Relaxed surfaces of Sc2MgN (P63/mmc)

Miller indices refer to the conventional cell with roughly a = 3.2 Å, c = 15.7 Å. A slab's termination, or an adsorbate's site, needn't be the most stable one. Unless it was free, the lattice is the bulk crystal's, which may come from another functional.

A (0001) slab with CO added as an adsorbate (CMg6N6OSc12, net moment 2.2 μB), relaxed in RPBE with the first 15 atoms held:
26
Lattice="0 5.657 0 -4.8991 2.8285 0 0 0 28.0929" pbc="T T F"
Mg -1.633 0.943 6.233
Mg -3.266 3.771 6.233
Mg 0 3.771 6.233
Sc -3.266 1.886 8.957
Sc 0 1.886 8.957
Sc -1.633 4.714 8.957
N 0 0 10.192
N -1.633 2.828 10.192
N -3.266 5.657 10.192
Sc -1.633 0.943 11.408
Sc -3.266 3.771 11.408
Sc 0 3.771 11.408
Mg -3.266 1.886 14.185
Mg 0 1.886 14.185
Mg -1.633 4.714 14.185
Sc -1.636 0.946 16.972
Sc -3.249 3.754 17.011
Sc -4.875 6.595 17.011
N -0.02 0.013 18.109
N -1.626 2.839 18.137
N -3.271 5.647 18.137
Sc -0.041 1.836 19.445
Sc -1.609 4.776 19.445
Sc -3.183 1.839 19.47
C -1.693 0.979 20.652
O -0.569 0.33 20.987
